Relaxed point defects in LiSiGaTeS3 (P1)

Each is one defect in a periodic cell, named by the atoms that it adds and removes. Nearby atoms may have rearranged, and its site needn't be the most stable one. Unless it was free, the lattice is the bulk crystal's, which may come from another functional.

One S vacancy (Ga7Li7S20Si7Te7, charge +2), loosely relaxed in r2SCAN:
48
Lattice="3.1674 8.3815 -5.042 9.0611 -2.7655 -5.2395 -5.6272 -0.0424 -9.7513" pbc="T T T"
S 5.116 1.252 -16.202
S 1.716 4.359 -16.137
Li 3.306 2.724 -15.222
Si 0.551 5.685 -14.943
Si 6.24 6.262 -14.658
S 1.818 1.369 -13.752
S 1.849 6.914 -13.759
Te 5.233 4.316 -13.599
Te 5.053 -1.452 -13.541
Te -0.723 4.125 -13.36
Ga -2.941 5.073 -12.67
Ga 9.32 5.68 -12.566
Ga 3.324 0.184 -12.524
Ga 3.272 5.709 -12.434
S 8.023 4.186 -11.417
S 2.098 -1.417 -11.283
S 4.595 1.657 -11.327
S 2.139 4.083 -11.3
S 4.563 7.166 -11.24
S -1.464 1.543 -11.099
Li 6.235 -0.032 -10.55
Si 9.252 2.904 -10.255
Li 6.166 5.481 -10.282
Li 0.135 -0.096 -10.215
Li 0.316 5.161 -10.179
Si 3.418 2.912 -10.05
Si -2.605 2.781 -9.812
S 10.599 4.065 -9.016
S 4.825 -1.329 -8.923
Te 7.876 1.41 -8.8
S 4.651 4.157 -8.842
S -1.327 4.099 -8.7
Te 1.897 6.984 -8.68
Te 1.975 1.427 -8.636
Ga 6.1 2.877 -7.603
Ga 0.179 2.873 -7.437
S 4.902 1.334 -6.377
S 4.868 6.915 -6.362
S 7.389 -1.19 -6.34
S -1.024 1.323 -6.251
S 1.418 4.379 -6.204
Li 3.012 2.561 -5.345
Si 6.172 0.129 -5.161
Li 3.068 8.227 -5.233
Si 0.206 0.11 -5.007
S 1.489 1.327 -3.807
Te 4.796 -1.372 -3.69
Ga 2.929 0.046 -2.563

One S vacancy (Ga7Li7S20Si7Te7, charge -2), relaxed in r2SCAN:
48
Lattice="3.1674 8.3815 -5.042 9.0611 -2.7655 -5.2395 -5.6272 -0.0424 -9.7513" pbc="T T T"
S 5.214 1.294 -16.315
S 7.732 4.222 -16.25
S 1.73 4.37 -16.24
Li 3.464 2.712 -15.267
Si 6.408 5.776 -15.302
Si 0.611 5.655 -14.948
S 1.846 1.53 -14.004
S 1.981 6.871 -13.848
Te 5.181 4.165 -13.604
Te -0.787 4.124 -13.521
Te 4.905 -1.246 -13.449
Ga 9.273 5.753 -12.663
Ga 3.359 5.578 -12.503
Ga -2.543 5.562 -12.253
Ga 2.648 0.079 -12.022
S 8.099 4.184 -11.394
S 4.464 1.668 -11.261
S 2.071 4.211 -11.169
S 4.593 7.125 -11.249
S -1.468 1.568 -10.979
Li 0.313 -0.218 -10.479
Li 5.954 -0.172 -10.547
Li 6.2 5.437 -10.287
Si 9.327 2.902 -10.22
Si 3.372 2.938 -10.04
Li 0.213 5.429 -10.008
Si -2.702 2.83 -9.741
S 4.677 -1.512 -8.954
S 10.66 4.084 -9.03
Te 7.852 1.401 -8.857
S 4.606 4.186 -8.795
Te 1.918 1.383 -8.655
S -1.336 4.069 -8.612
Te 2.036 7.004 -8.512
Ga 6.082 2.871 -7.64
Ga 0.131 2.787 -7.42
S 4.834 1.301 -6.514
S 7.357 -1.172 -6.352
S 4.94 6.975 -6.313
S -1.039 1.256 -6.167
S 1.399 4.314 -6.208
Li 3.068 2.642 -5.353
Si 6.215 0.277 -5.237
Li 3.093 8.343 -5.142
Si 0.259 0.05 -4.989
S 1.569 1.314 -3.848
Te 4.898 -1.254 -3.658
Ga 2.999 0.107 -2.502

One S vacancy (Ga7Li7S20Si7Te7, charge +1, atomic moments summing to 0.5 μB), loosely relaxed in r2SCAN:
48
Lattice="3.1674 8.3815 -5.042 9.0611 -2.7655 -5.2395 -5.6272 -0.0424 -9.7513" pbc="T T T"
S 5.133 1.293 -16.202
S 1.728 4.355 -16.134
Li 3.363 2.795 -15.136
Si 0.579 5.691 -14.928
S 1.813 1.37 -13.787
S 1.848 6.907 -13.724
Te 5.021 -1.42 -13.563
Te 5.198 4.41 -13.583
Te -0.731 4.115 -13.392
Ga -2.922 5.098 -12.673
Ga 9.316 5.693 -12.662
Ga 3.233 0.142 -12.471
Ga 3.268 5.647 -12.405
S 8.044 4.194 -11.457
S 2.069 -1.443 -11.298
S 4.536 1.637 -11.312
S 2.063 4.101 -11.208
S 4.541 7.175 -11.232
S -1.447 1.554 -11.08
Li 6.185 -0.032 -10.487
Li 6.123 5.437 -10.371
Li 0.148 -0.206 -10.31
Si 9.261 2.921 -10.278
Si 3.376 2.891 -10.036
Li 0.392 5.275 -9.94
Si -2.612 2.793 -9.807
S 5.046 -1.93 -9.479
Si 2.924 -1.729 -9.348
S 10.62 4.08 -9.051
Te 7.887 1.434 -8.81
S 4.642 4.138 -8.848
S -1.343 4.094 -8.661
Te 1.946 1.388 -8.619
Te 2.086 6.981 -8.519
Ga 6.106 2.882 -7.606
Ga 0.155 2.842 -7.416
S 7.351 -1.179 -6.381
S 4.886 1.32 -6.426
S 4.905 6.926 -6.35
S -1.039 1.319 -6.199
S 1.414 4.366 -6.214
Li 3.041 2.583 -5.362
Li 3.062 8.256 -5.28
Si 6.161 0.14 -5.188
Si 0.226 0.117 -4.978
S 1.528 1.361 -3.816
Te 4.762 -1.357 -3.731
Ga 2.944 0.073 -2.558

One S vacancy (Ga7Li7S20Si7Te7, charge -1, atomic moments summing to 0.6 μB), loosely relaxed in r2SCAN:
48
Lattice="3.1674 8.3815 -5.042 9.0611 -2.7655 -5.2395 -5.6272 -0.0424 -9.7513" pbc="T T T"
S 5.18 1.35 -16.283
S 7.633 4.388 -16.321
S 1.715 4.294 -16.119
Si 6.426 5.901 -15.259
Li 3.368 2.632 -15.102
Si 0.58 5.653 -14.908
S 1.935 6.902 -13.819
S 1.835 1.323 -13.738
Te 5.15 4.273 -13.683
Te 5.037 -1.338 -13.553
Te -0.821 4.182 -13.43
Ga 9.248 5.748 -12.677
Ga 3.345 5.639 -12.486
Ga -2.638 5.635 -12.26
Ga 3.006 -0.151 -12.095
S 4.499 1.632 -11.358
S 8.05 4.181 -11.437
S 2.102 4.195 -11.198
S 4.599 7.141 -11.23
S -1.466 1.588 -11.066
Li 6.088 -0.121 -10.533
Li 0.208 -0.185 -10.448
Si 9.291 2.907 -10.257
Li 6.198 5.441 -10.243
Si 3.391 2.893 -10.092
Li 0.192 5.498 -10.144
Si -2.653 2.87 -9.811
S 10.606 4.125 -9.078
S 4.689 -1.409 -8.954
Te 7.865 1.398 -8.836
S 4.626 4.109 -8.817
Te 1.94 1.35 -8.72
S -1.284 4.099 -8.691
Te 2.001 7.018 -8.566
Ga 6.083 2.832 -7.587
Ga 0.179 2.813 -7.48
S 4.853 1.308 -6.368
S 7.328 -1.181 -6.348
S 4.924 6.928 -6.34
S -1.006 1.296 -6.214
S 1.405 4.336 -6.229
Li 3.058 2.682 -5.274
Li 3.077 8.299 -5.22
Si 6.187 0.173 -5.131
Si 0.255 0.085 -4.999
S 1.552 1.323 -3.826
Te 4.867 -1.361 -3.583
Ga 2.969 0.082 -2.511

One Te vacancy (Ga7Li7S21Si7Te6, charge +2), relaxed in r2SCAN:
48
Lattice="3.1674 8.3815 -5.042 9.0611 -2.7655 -5.2395 -5.6272 -0.0424 -9.7513" pbc="T T T"
S 7.701 4.544 -16.467
S 5.35 1.34 -16.438
S 1.767 4.283 -16.042
Li 3.389 2.58 -15.201
Si 6.53 5.693 -15.099
Si 0.632 5.574 -14.807
S 1.765 1.335 -13.738
Te 5.152 4.152 -13.679
S 1.824 6.839 -13.59
Te -0.973 4.138 -13.32
Ga 9.197 5.691 -12.639
Ga 3.401 5.622 -12.448
Ga -2.704 5.842 -12.372
Ga 2.776 0.352 -12.017
S 7.989 4.106 -11.469
S 1.96 -1.564 -11.276
S 4.543 1.507 -11.293
S 4.582 7.191 -11.251
S 2.169 4.105 -11.236
S -1.781 1.214 -10.582
Si -1.887 3.275 -10.594
Li 6.195 5.463 -10.363
Li 6.21 -0.164 -10.261
Si 9.269 2.907 -10.257
Li 0.368 5.673 -10.327
Li 0.163 -0.277 -10.024
Si 3.441 2.903 -10.03
S 10.515 4.252 -9.134
S 4.586 -1.423 -8.861
S 4.724 4.128 -8.867
S -1.075 4.227 -8.912
Te 7.952 1.418 -8.715
Te 2.02 1.389 -8.633
Te 1.988 7.051 -8.58
Ga 6.125 2.858 -7.559
Ga 0.242 2.891 -7.504
S 7.277 -1.172 -6.363
S -1.038 1.389 -6.283
S 4.852 1.373 -6.332
S 1.437 4.385 -6.218
S 4.906 6.771 -6.241
Li 2.873 8.017 -5.603
Li 2.947 2.612 -5.258
Si 6.068 0.095 -5.142
Si 0.2 0.137 -5.041
S 1.473 1.317 -3.763
Te 4.728 -1.413 -3.662
Ga 2.86 -0.032 -2.534

One Te vacancy (Ga7Li7S21Si7Te6, charge -2), relaxed in r2SCAN:
48
Lattice="3.1674 8.3815 -5.042 9.0611 -2.7655 -5.2395 -5.6272 -0.0424 -9.7513" pbc="T T T"
S 7.653 4.457 -16.348
S 5.241 1.334 -16.204
S 1.669 4.425 -16.134
Li 3.315 2.559 -15.189
Si 6.433 5.676 -15.056
Si 0.509 5.738 -14.893
Li 3.494 -2.581 -14.815
S 1.777 1.284 -13.743
S 1.862 6.919 -13.729
Te 5.137 4.124 -13.54
Te -0.854 4.223 -13.44
Ga 3.457 -0.44 -12.869
Ga 9.291 5.68 -12.642
Ga 3.302 5.621 -12.5
Ga -2.683 5.619 -12.193
S 8.095 4.128 -11.424
S 4.475 1.436 -11.33
S 2.112 4.099 -11.257
S 4.514 7.181 -11.293
S -1.347 1.609 -11.22
S 1.957 -1.509 -11.079
Li 6.137 5.424 -10.473
Li 6.083 -0.049 -10.27
Li 0.18 -0.074 -10.222
Si 9.37 2.944 -10.203
Li 0.162 5.407 -10.241
Si 3.409 2.797 -10.144
Si -2.697 2.615 -9.706
S 4.666 4.112 -8.959
S 10.647 4.19 -9.042
S 4.621 -1.49 -8.831
S -1.239 4.076 -8.767
Te 7.945 1.475 -8.727
Te 1.97 6.983 -8.653
Te 1.958 1.422 -8.608
Ga 6.096 2.934 -7.616
Ga 0.174 2.93 -7.461
S 4.877 1.36 -6.455
S 7.353 -1.197 -6.357
S -1.076 1.403 -6.214
S 1.459 4.371 -6.169
S 4.884 7.139 -6.217
Li 3.043 2.651 -5.282
Si 6.154 0.181 -5.194
Si 0.179 0.126 -5.044
S 1.495 1.329 -3.855
Te 4.689 -1.364 -3.829
Ga 3.008 0.134 -2.539

One Te vacancy (Ga7Li7S21Si7Te6, charge +1, atomic moments summing to 0.5 μB), loosely relaxed in r2SCAN:
48
Lattice="3.1674 8.3815 -5.042 9.0611 -2.7655 -5.2395 -5.6272 -0.0424 -9.7513" pbc="T T T"
S 5.318 1.419 -16.364
S 7.72 4.528 -16.44
S 1.809 4.272 -16.108
Li 3.442 2.612 -15.211
Si 6.543 5.687 -15.099
Si 0.603 5.546 -14.889
S 1.815 1.341 -13.752
S 1.846 6.815 -13.689
Te 5.173 4.161 -13.649
Te -0.807 4.12 -13.258
Ga 9.208 5.709 -12.641
Ga 3.384 5.639 -12.476
Ga -2.645 5.763 -12.366
Ga 2.781 0.341 -12.015
S 8.021 4.138 -11.438
S 1.967 -1.573 -11.276
S 4.548 1.502 -11.302
S 2.183 4.121 -11.224
S 4.58 7.183 -11.249
Si -1.891 3.261 -10.589
S -2.109 1.171 -10.35
Li 6.224 -0.177 -10.302
Si 9.313 2.904 -10.27
Li 6.2 5.492 -10.325
Li 0.012 -0.209 -10.175
Li 0.26 5.552 -10.222
Si 3.443 2.896 -10.036
S 10.6 4.212 -9.161
S 4.599 -1.41 -8.87
S 4.731 4.109 -8.87
Te 7.959 1.405 -8.769
S -1.216 4.186 -8.76
Te 1.963 1.383 -8.699
Te 1.982 7.052 -8.585
Ga 6.164 2.847 -7.582
Ga 0.206 2.898 -7.516
S 7.29 -1.161 -6.362
S 4.896 6.715 -6.372
S -1.032 1.359 -6.294
S 4.867 1.393 -6.341
S 1.455 4.361 -6.231
Li 2.922 7.984 -5.653
Li 3.03 2.706 -5.162
Si 6.09 0.124 -5.148
Si 0.21 0.14 -5.043
S 1.475 1.347 -3.793
Te 4.725 -1.312 -3.633
Ga 2.83 0.046 -2.466

One Ga vacancy (Ga6Li7S21Si7Te7, charge -3), relaxed in r2SCAN:
48
Lattice="3.1674 8.3815 -5.042 9.0611 -2.7655 -5.2395 -5.6272 -0.0424 -9.7513" pbc="T T T"
S 5.251 1.303 -16.307
S 7.699 4.276 -16.25
S 1.762 4.319 -16.125
Si 6.423 5.634 -15.128
Li 3.358 2.404 -14.986
Si 0.609 5.668 -14.934
S 1.953 6.899 -13.817
S 1.693 1.302 -13.693
Te 4.965 -1.092 -13.532
Te 5.156 4.128 -13.526
Te -0.799 4.173 -13.493
Ga 9.256 5.755 -12.638
Ga 3.32 5.622 -12.485
Ga -2.598 5.589 -12.267
S 8.096 4.156 -11.415
S 2.178 -1.568 -11.325
S 4.57 7.162 -11.266
S 4.473 1.755 -11.234
S -1.375 1.563 -11.132
S 2.079 4.255 -11.139
Li 5.732 -0.204 -10.744
Li 0.404 -0.235 -10.425
Li 6.106 5.371 -10.359
Si 9.324 2.898 -10.209
Li 0.238 5.469 -10.053
Si 3.418 2.972 -10.025
Si -2.597 2.774 -9.817
S 10.627 4.116 -9.035
S 4.622 -1.51 -8.922
Te 7.816 1.437 -8.854
Te 1.934 1.432 -8.652
S -1.25 4.07 -8.709
S 4.595 4.253 -8.72
Te 2.007 7.036 -8.531
Ga 6.074 2.912 -7.598
Ga 0.151 2.811 -7.427
S 4.837 1.312 -6.501
S 7.314 -1.167 -6.348
S 4.93 6.997 -6.274
S -1.062 1.299 -6.174
S 1.409 4.321 -6.184
Li 3.07 2.625 -5.35
Li 8.978 -2.684 -5.23
Si 6.151 0.239 -5.159
Si 0.234 0.09 -5.005
Te 4.689 -1.353 -3.801
S 1.536 1.329 -3.839
Ga 2.987 0.086 -2.523

One Ga vacancy (Ga6Li7S21Si7Te7, charge -2, atomic moments summing to 0.6 μB), loosely relaxed in r2SCAN:
48
Lattice="3.1674 8.3815 -5.042 9.0611 -2.7655 -5.2395 -5.6272 -0.0424 -9.7513" pbc="T T T"
S 5.224 1.365 -16.356
S 7.706 4.335 -16.306
S 1.759 4.353 -16.121
Li 3.363 2.614 -15.169
Si 6.42 5.657 -15.14
Si 0.602 5.676 -14.91
S 2.125 1.061 -13.828
S 1.933 6.898 -13.775
Te 4.704 -0.94 -13.564
Te 5.153 4.123 -13.571
Te -0.814 4.154 -13.497
Ga 9.2 5.655 -12.671
Ga 3.333 5.599 -12.481
Ga -2.587 5.636 -12.301
S 8.025 4.131 -11.391
S 2.163 -1.535 -11.322
S 4.551 7.159 -11.257
S 4.576 1.762 -11.179
S 2.104 4.193 -11.161
S -1.469 1.534 -11.024
Li 5.867 -0.118 -10.514
Li 0.374 -0.266 -10.355
Li 12.101 5.598 -10.373
Li 6.126 5.421 -10.268
Si 9.292 2.892 -10.209
Li 0.211 5.422 -10.146
Si 3.447 2.955 -10.004
Si -2.661 2.87 -9.844
S 10.603 4.126 -9.05
S 4.601 -1.513 -8.896
Te 7.849 1.42 -8.788
S -1.294 4.086 -8.701
S 4.586 4.251 -8.678
Te 1.962 1.424 -8.609
Te 1.97 6.973 -8.575
Ga 6.096 2.924 -7.599
Ga 0.142 2.814 -7.439
S 7.307 -1.272 -6.429
S 4.945 1.348 -6.37
S 4.928 6.998 -6.273
S -1.102 1.317 -6.19
S 1.381 4.332 -6.194
Li 3.026 2.616 -5.354
Si 6.284 0.154 -5.183
Si 0.18 0.073 -5.016
S 1.484 1.323 -3.844
Te 4.775 -1.315 -3.729
Ga 2.954 0.096 -2.547

One Si vacancy (Ga7Li7S21Si6Te7, charge -4), loosely relaxed in r2SCAN:
48
Lattice="3.1674 8.3815 -5.042 9.0611 -2.7655 -5.2395 -5.6272 -0.0424 -9.7513" pbc="T T T"
S 5.24 1.231 -16.306
S 7.682 4.229 -16.25
S 1.785 4.425 -16.208
Li 3.562 2.774 -15.143
Si 0.531 5.617 -14.941
S 1.888 1.493 -13.853
Te -0.922 4.03 -13.67
Te 5.091 4.421 -13.684
S 1.683 6.824 -13.641
Te 5.029 -1.337 -13.458
Ga 9.32 5.933 -12.675
Ga 3.191 5.449 -12.494
Ga 3.033 0.124 -12.356
Ga -2.436 5.563 -12.176
S 8.217 4.18 -11.465
S 1.846 -1.286 -11.313
S 4.398 7.147 -11.307
S 4.443 1.627 -11.241
S -1.411 1.471 -10.976
S 1.93 4.121 -11.037
Li 6.049 5.294 -11.003
Li 5.928 -0.219 -10.323
Si 9.382 2.923 -10.243
Li 0.224 -0.27 -10.024
Si 3.323 2.906 -9.994
Li 0.146 5.576 -10.016
Si -2.639 2.792 -9.784
S 10.679 4.034 -8.992
S 4.706 4.188 -8.953
Te 7.885 1.433 -8.891
S 4.71 -1.37 -8.746
S -1.304 4.043 -8.647
Te 2.017 1.373 -8.454
Te 2.026 7.06 -8.484
Ga 6.192 2.962 -7.689
Ga 0.141 2.807 -7.393
S 5.034 1.393 -6.481
S 4.924 6.957 -6.371
S 7.51 -1.173 -6.23
S 1.435 4.311 -6.223
S -1.073 1.352 -6.102
Li 3.01 2.51 -5.519
Si 6.278 0.22 -5.199
Si 0.211 0.075 -4.969
Li 3.103 8.239 -5.044
Te 4.682 -1.31 -3.976
S 1.565 1.335 -3.858
Ga 3.017 0.074 -2.57

One Si vacancy (Ga7Li7S21Si6Te7, charge -3, atomic moments summing to 0.6 μB), loosely relaxed in r2SCAN:
48
Lattice="3.1674 8.3815 -5.042 9.0611 -2.7655 -5.2395 -5.6272 -0.0424 -9.7513" pbc="T T T"
S 5.17 1.247 -16.252
S 7.591 4.265 -16.231
S 1.767 4.375 -16.147
Li 3.46 2.726 -15.07
Si 0.515 5.608 -14.914
Te 5.192 4.613 -13.959
S 1.86 1.341 -13.704
S 1.689 6.856 -13.655
Te -0.915 4.048 -13.578
Te 5.03 -1.425 -13.441
Ga 9.32 5.914 -12.717
Ga 3.283 5.56 -12.569
Ga 3.058 -0.06 -12.249
Ga -2.522 5.575 -12.164
S 8.185 4.177 -11.506
S 4.462 1.588 -11.324
S 4.487 7.189 -11.342
S 1.725 -1.432 -11.17
S 2.06 4.157 -11.164
S -1.48 1.479 -10.978
Li 6.201 5.468 -10.808
Li 6.014 -0.197 -10.315
Si 9.356 2.933 -10.261
Si 3.383 2.917 -10.064
Li 0.132 5.566 -10.144
Li 0.143 -0.15 -9.996
Si -2.686 2.798 -9.761
S 10.647 4.054 -9.009
S 4.767 4.165 -8.994
Te 7.9 1.427 -8.876
S 4.728 -1.325 -8.764
S -1.314 4.052 -8.669
Te 2.015 7.042 -8.558
Te 2.041 1.434 -8.524
Ga 6.185 2.921 -7.662
Ga 0.165 2.846 -7.418
S 5.017 1.384 -6.413
S 4.897 6.907 -6.373
S 7.49 -1.192 -6.241
S -1.035 1.354 -6.153
S 1.444 4.335 -6.222
Li 3.032 2.566 -5.43
Si 6.253 0.161 -5.167
Li 3.09 8.201 -5.109
Si 0.232 0.078 -5.004
Te 4.688 -1.361 -3.9
S 1.559 1.323 -3.849
Ga 2.978 0.044 -2.557

One interstitial S atom (Ga7Li7S22Si7Te7, charge -2), loosely relaxed in r2SCAN:
50
Lattice="3.1674 8.3815 -5.042 9.0611 -2.7655 -5.2395 -5.6272 -0.0424 -9.7513" pbc="T T T"
S 7.556 4.646 -16.613
S 5.289 1.389 -16.239
S 1.737 4.181 -16.099
Li 3.326 2.481 -15.173
Si 6.442 5.707 -15.167
Si 0.592 5.499 -14.858
Te 4.687 -1.316 -14.072
S 1.677 1.306 -13.709
Te 5.201 4.069 -13.724
S 1.88 6.686 -13.598
Te -0.982 4.093 -13.538
S 7.035 0.475 -12.774
Ga 9.185 5.563 -12.67
Ga 3.17 -0.024 -12.511
Ga 3.527 5.507 -12.422
Ga -2.667 5.664 -12.304
S 7.933 4.09 -11.394
S 2.215 4.087 -11.255
S 4.427 1.419 -11.174
S 1.911 -1.351 -11.072
S 4.729 6.939 -11.082
S -1.408 1.565 -10.87
Li 0.803 6.707 -10.899
Li 6.277 -0.486 -10.624
Si 9.205 2.908 -10.156
Li 6.234 5.334 -10.118
Si 3.325 2.791 -10.003
Li 0.092 -0.058 -9.853
S -0.602 4.622 -9.834
Si -2.325 3.201 -9.673
S 4.659 -1.532 -8.953
S 10.486 4.169 -9.02
Te 7.855 1.298 -8.784
S 4.663 3.997 -8.809
Te 1.77 1.612 -8.401
Te 2.112 6.791 -8.204
Ga 0.133 3.634 -7.951
Ga 6.074 2.718 -7.551
S 7.181 -1.263 -6.386
S 4.792 1.25 -6.345
S 5.017 6.865 -6.251
S -1.094 0.635 -6.067
S 1.292 4.327 -6.079
Li 2.863 8.078 -5.453
Li 2.826 2.482 -5.402
Si 6.069 0.057 -5.123
Si 0.27 -0.207 -4.812
S 1.505 1.209 -3.737
Te 4.723 -1.38 -3.587
Ga 2.992 0.142 -2.348

One interstitial S atom (Ga7Li7S22Si7Te7, charge -1, atomic moments summing to 0.6 μB), loosely relaxed in r2SCAN:
50
Lattice="3.1674 8.3815 -5.042 9.0611 -2.7655 -5.2395 -5.6272 -0.0424 -9.7513" pbc="T T T"
S 7.593 4.721 -16.622
S 5.374 1.416 -16.311
S 1.769 4.209 -16.082
Li 3.348 2.468 -15.157
Si 6.456 5.709 -15.123
Si 0.638 5.55 -14.859
Te 4.36 -1.276 -14.187
S 1.646 1.329 -13.679
Te 5.208 4.058 -13.702
Te -0.965 4.157 -13.58
S 1.899 6.723 -13.557
Ga 9.192 5.527 -12.624
Ga 3.054 0.005 -12.408
Ga 3.529 5.503 -12.396
Ga -2.613 5.742 -12.366
S 7.899 4.075 -11.364
S 2.229 4.032 -11.266
S 4.461 1.375 -11.175
S 4.69 6.974 -11.058
S 1.873 -1.381 -11.001
S -1.289 1.619 -11.043
Li 0.86 6.857 -10.964
Li 6.27 -0.365 -10.402
Si 9.156 2.871 -10.14
Li 6.21 5.355 -10.118
Si 3.35 2.768 -9.999
Si -2.071 3.343 -9.954
Li 0.078 -0.042 -9.846
S -0.513 4.758 -9.671
S 10.474 4.15 -9.057
S 4.648 -1.54 -8.871
S 4.666 3.989 -8.805
Te 7.859 1.305 -8.681
Te 1.811 1.54 -8.399
Te 2.1 6.761 -8.212
S -2.217 2.798 -7.908
Ga 0.024 3.407 -7.901
Ga 6.069 2.75 -7.5
S 7.216 -1.264 -6.361
S 4.791 1.255 -6.322
S 5.086 6.936 -6.248
S 1.16 4.236 -6.085
S -1.095 0.772 -5.959
Li 2.848 7.822 -5.54
Li 2.807 2.487 -5.409
Si 6.07 0.057 -5.11
Si 0.264 -0.166 -4.755
S 1.513 1.236 -3.696
Te 4.753 -1.421 -3.603
Ga 3.061 0.151 -2.424

One interstitial Te atom (Ga7Li7S21Si7Te8, charge -2), loosely relaxed in r2SCAN:
50
Lattice="3.1674 8.3815 -5.042 9.0611 -2.7655 -5.2395 -5.6272 -0.0424 -9.7513" pbc="T T T"
S 7.634 4.779 -16.676
S 5.518 1.45 -16.453
S 1.842 4.202 -16.1
Li 3.425 1.945 -15.193
Si 6.399 5.692 -15.201
Si 0.74 5.591 -14.912
Te 4.146 -1.024 -14.422
Te 5.175 4.002 -13.793
S 1.484 1.336 -13.693
Te -0.868 4.238 -13.624
S 1.992 6.751 -13.605
Ga 9.128 5.406 -12.697
Ga 2.985 0.016 -12.48
Ga 3.556 5.497 -12.453
Ga -2.532 5.824 -12.464
S 7.898 3.913 -11.398
S 4.447 1.4 -11.272
S -1.116 1.674 -11.269
S 2.245 4.098 -11.256
S 1.824 -1.374 -11.053
S 4.689 7.013 -11.112
Li 0.783 6.626 -10.735
Li 6.17 -0.301 -10.256
Li 6.234 5.337 -10.286
Si 9.221 2.841 -10.112
Si -1.977 3.313 -10.064
Si 3.398 2.792 -10.043
Li 0.088 0.086 -9.835
S -0.49 4.724 -9.533
S 10.473 4.209 -9.062
S 4.54 -1.612 -8.864
S 4.763 4.011 -8.89
Te 7.91 1.29 -8.634
Te 1.943 1.557 -8.446
Te 2.198 6.661 -8.046
Te -2.221 2.159 -7.877
Ga 0.077 3.323 -7.734
Ga 6.111 2.782 -7.511
S 7.076 -1.33 -6.495
S 4.779 1.283 -6.389
S 5.174 7.047 -6.183
S 1.316 4.23 -5.98
S -1.308 0.589 -5.586
Li 2.79 7.974 -5.549
Li 2.899 2.482 -5.316
Si 6.018 0.027 -5.188
Si 0.291 -0.275 -4.651
Te 4.716 -1.48 -3.703
S 1.542 1.19 -3.692
Ga 3.152 0.16 -2.448

One interstitial Te atom (Ga7Li7S21Si7Te8, charge -1, atomic moments summing to 0.6 μB), loosely relaxed in r2SCAN:
50
Lattice="3.1674 8.3815 -5.042 9.0611 -2.7655 -5.2395 -5.6272 -0.0424 -9.7513" pbc="T T T"
S 7.635 4.762 -16.671
S 5.494 1.412 -16.484
S 1.838 4.22 -16.109
Li 3.426 2.109 -15.206
Si 6.441 5.681 -15.164
Si 0.744 5.6 -14.905
Te 4.117 -1.019 -14.378
Te 5.191 4 -13.772
S 1.529 1.366 -13.685
Te -0.902 4.254 -13.663
S 1.997 6.727 -13.576
Ga 9.2 5.435 -12.659
Ga -2.551 5.814 -12.463
Ga 2.954 0.057 -12.397
Ga 3.559 5.472 -12.43
S -1.061 1.68 -11.357
S 7.903 3.977 -11.396
S 2.227 4.064 -11.251
S 4.46 1.384 -11.231
S 4.694 6.995 -11.101
S 1.846 -1.383 -11.002
Li 0.805 6.627 -10.762
Li 6.191 -0.306 -10.261
Si -1.967 3.266 -10.165
Li 6.231 5.345 -10.241
Si 9.173 2.848 -10.121
Si 3.388 2.792 -10.023
Li 0.048 0.05 -9.857
S -0.566 4.738 -9.538
S 10.468 4.186 -9.08
S 4.727 4.012 -8.858
S 4.597 -1.612 -8.837
Te 7.877 1.307 -8.63
Te 1.898 1.534 -8.44
Te 2.199 6.654 -8.057
Te -2.257 2.054 -7.994
Ga 0.078 3.341 -7.838
Ga 6.094 2.79 -7.491
S 7.158 -1.272 -6.431
S 4.773 1.284 -6.363
S 5.2 7.085 -6.165
S 1.192 4.174 -6.011
S -1.28 0.617 -5.621
Li 2.859 7.867 -5.544
Li 2.869 2.488 -5.327
Si 6.029 0.059 -5.156
Si 0.294 -0.274 -4.666
Te 4.756 -1.477 -3.686
S 1.537 1.186 -3.69
Ga 3.166 0.153 -2.482

One interstitial Li atom (Ga7Li8S21Si7Te7, charge +1), relaxed in r2SCAN:
50
Lattice="3.1674 8.3815 -5.042 9.0611 -2.7655 -5.2395 -5.6272 -0.0424 -9.7513" pbc="T T T"
S 5.169 1.377 -16.274
S 7.667 4.405 -16.306
S 1.686 4.352 -16.109
Li 3.301 2.667 -15.187
Si 6.474 5.694 -15.109
Si 0.532 5.695 -14.899
S 1.855 6.95 -13.766
S 1.789 1.338 -13.7
Te 5.064 -1.363 -13.633
Te 5.108 4.219 -13.625
Te -0.839 4.228 -13.398
Ga 9.262 5.665 -12.599
Ga 3.273 0.087 -12.473
Ga 3.291 5.681 -12.52
Ga -2.674 5.665 -12.26
S 8.008 4.162 -11.392
S 4.526 1.598 -11.253
S 2.097 4.175 -11.263
S 2.056 -1.437 -11.239
S 4.544 7.138 -11.184
S -1.466 1.604 -11.091
Li 6.153 -0.101 -10.385
Li 0.088 -0.194 -10.337
Si 9.277 2.935 -10.19
Li 0.193 5.438 -10.173
Li 6.13 5.369 -10.24
Si 3.345 2.923 -10.077
Si -2.622 2.909 -9.848
S 10.561 4.181 -9.022
S 4.657 -1.463 -8.886
Te 1.77 1.474 -8.761
S 4.566 4.127 -8.802
Te 7.863 1.431 -8.75
S -1.337 4.161 -8.67
Te 1.976 6.997 -8.573
Ga 6.075 2.9 -7.59
Ga 0.101 2.921 -7.388
Li 3.312 -0.192 -7.273
S 7.299 -1.161 -6.358
S 4.856 1.412 -6.259
S 4.879 6.957 -6.339
S -1.062 1.32 -6.21
S 1.387 4.387 -6.179
Li 3.023 8.269 -5.246
Si 6.139 0.119 -5.102
Li 2.983 2.798 -5.146
Si 0.197 0.14 -4.964
S 1.48 1.377 -3.798
Te 4.709 -1.363 -3.676
Ga 2.909 0.122 -2.511
